Relaxed crystal structures

MgZr2N3 (Immm), relaxed in r2SCAN:
{"group": "Immm", "cell": {"a": 3.204, "b": 9.646, "c": 4.493}, "sites": [["Mg", "2a", 0, 0, 0], ["Zr", "4g", 0, 0.3368, 0], ["N", "2c", 0, 0, 0.5], ["N", "4h", 0, 0.3327, 0.5]]}

ScZr6N8 (Fm-3m), relaxed in r2SCAN:
{"group": "Fm-3m", "cell": {"a": 9.079}, "sites": [["Sc", "4a", 0, 0, 0], ["Zr", "24d", 0, 0.25, 0.25], ["N", "8c", 0.25, 0.25, 0.25], ["N", "24e", 0.2406, 0, 0]]}

YZr6N8 (Fm-3m), relaxed in r2SCAN:
{"group": "Fm-3m", "cell": {"a": 9.168}, "sites": [["Y", "4a", 0, 0, 0], ["Zr", "24d", 0, 0.25, 0.25], ["N", "8c", 0.25, 0.25, 0.25], ["N", "24e", 0.2477, 0, 0]]}

AlZr6N8 (Fm-3m), relaxed in r2SCAN:
{"group": "Fm-3m", "cell": {"a": 9.008}, "sites": [["Al", "4a", 0, 0, 0], ["Zr", "24d", 0, 0.25, 0.25], ["N", "8c", 0.25, 0.25, 0.25], ["N", "24e", 0.2321, 0, 0]]}

ScAlZr12N16 (P4/mmm), relaxed in r2SCAN:
{"group": "P4/mmm", "cell": {"a": 6.397, "c": 9.037}, "sites": [["Al", "1a", 0, 0, 0], ["Sc", "1d", 0.5, 0.5, 0.5], ["Zr", "2f", 0, 0.5, 0], ["Zr", "2e", 0, 0.5, 0.5], ["Zr", "8r", 0.2492, 0.2492, 0.2487], ["N", "4i", 0, 0.5, 0.2493], ["N", "4j", 0.2311, 0.2311, 0], ["N", "2g", 0, 0, 0.229], ["N", "4k", 0.2583, 0.2583, 0.5], ["N", "2h", 0.5, 0.5, 0.2568]]}

Zr6N7 (R-3), relaxed in r2SCAN:
{"group": "R-3", "cell": {"a": 8.536, "c": 7.878}, "sites": [["Zr", "18f", 0.4281, 0.1485, 0.0066], ["N", "3b", 0, 0, 0.5], ["N", "18f", 0.252, 0.2015, 0.8279]]}

AlCrZr12N16 (P4/mmm), relaxed in r2SCAN:
{"group": "P4/mmm", "cell": {"a": 6.372, "c": 9.009}, "sites": [["Al", "1a", 0, 0, 0], ["Cr", "1d", 0.5, 0.5, 0.5], ["Zr", "2f", 0, 0.5, 0], ["Zr", "2e", 0, 0.5, 0.5], ["Zr", "8r", 0.2501, 0.2501, 0.2495], ["N", "4i", 0, 0.5, 0.2505], ["N", "4j", 0.2319, 0.2319, 0], ["N", "2g", 0, 0, 0.231], ["N", "4k", 0.2638, 0.2638, 0.5], ["N", "2h", 0.5, 0.5, 0.2632]]}

AlCrZr12N16 (P4/mmm), relaxed in PBEsol:
{"group": "P4/mmm", "cell": {"a": 6.328, "c": 8.949}, "sites": [["Al", "1a", 0, 0, 0], ["Cr", "1d", 0.5, 0.5, 0.5], ["Zr", "2f", 0, 0.5, 0], ["Zr", "2e", 0, 0.5, 0.5], ["Zr", "8r", 0.2503, 0.2503, 0.25], ["N", "4i", 0, 0.5, 0.2505], ["N", "4j", 0.2333, 0.2333, 0], ["N", "2g", 0, 0, 0.2331], ["N", "4k", 0.2641, 0.2641, 0.5], ["N", "2h", 0.5, 0.5, 0.264]]}

Al3CrZr24N32 (Pm-3m), relaxed in r2SCAN:
{"group": "Pm-3m", "cell": {"a": 9.007}, "sites": [["Cr", "1a", 0, 0, 0], ["Al", "3c", 0, 0.5, 0.5], ["Zr", "12i", 0, 0.2501, 0.2501], ["Zr", "12j", 0.5, 0.2501, 0.2501], ["N", "8g", 0.2499, 0.2499, 0.2499], ["N", "6e", 0.2367, 0, 0], ["N", "6f", 0.2324, 0.5, 0.5], ["N", "12h", 0.2683, 0.5, 0]]}

Al3CrZr24N32 (P-3m1), relaxed in r2SCAN:
{"group": "P-3m1", "cell": {"a": 6.333, "c": 21.046}, "sites": [["Cr", "1a", 0, 0, 0], ["Zr", "3e", 0.5, 0, 0], ["N", "6i", 0.8429, 0.1571, 0.0584], ["N", "2d", "1/3", "2/3", 0.0621], ["Zr", "6i", 0.1656, 0.8344, 0.1253], ["N", "2c", 0, 0, 0.1861], ["N", "6i", 0.4937, 0.5063, 0.1873], ["Zr", "2d", "1/3", "2/3", 0.252], ["Zr", "6i", 0.8265, 0.1735, 0.2521], ["N", "2c", 0, 0, 0.3193], ["N", "6i", 0.492, 0.508, 0.3163], ["Zr", "6i", 0.1667, 0.8333, 0.3787], ["N", "6i", 0.8347, 0.1653, 0.4431], ["N", "2d", "1/3", "2/3", 0.4467], ["Zr", "1b", 0, 0, 0.5], ["Al", "3f", 0.5, 0, 0.5]]}

Al3CrZr24N32 (I4/mmm), relaxed in r2SCAN:
{"group": "I4/mmm", "cell": {"a": 9.004, "c": 18.035}, "sites": [["Cr", "2a", 0, 0, 0], ["Al", "2b", 0, 0, 0.5], ["Al", "4d", 0, 0.5, 0.25], ["Zr", "8h", 0.2501, 0.2501, 0], ["Zr", "8f", 0.25, 0.25, 0.25], ["Zr", "16n", 0, 0.25, 0.125], ["Zr", "16n", 0, 0.2499, 0.3748], ["N", "16m", 0.2499, 0.2499, 0.1249], ["N", "8i", 0.2368, 0, 0], ["N", "4e", 0, 0, 0.1184], ["N", "8j", 0.2686, 0.5, 0], ["N", "4e", 0, 0, 0.3836], ["N", "16n", 0, 0.2681, 0.25], ["N", "8g", 0, 0.5, 0.1341]]}
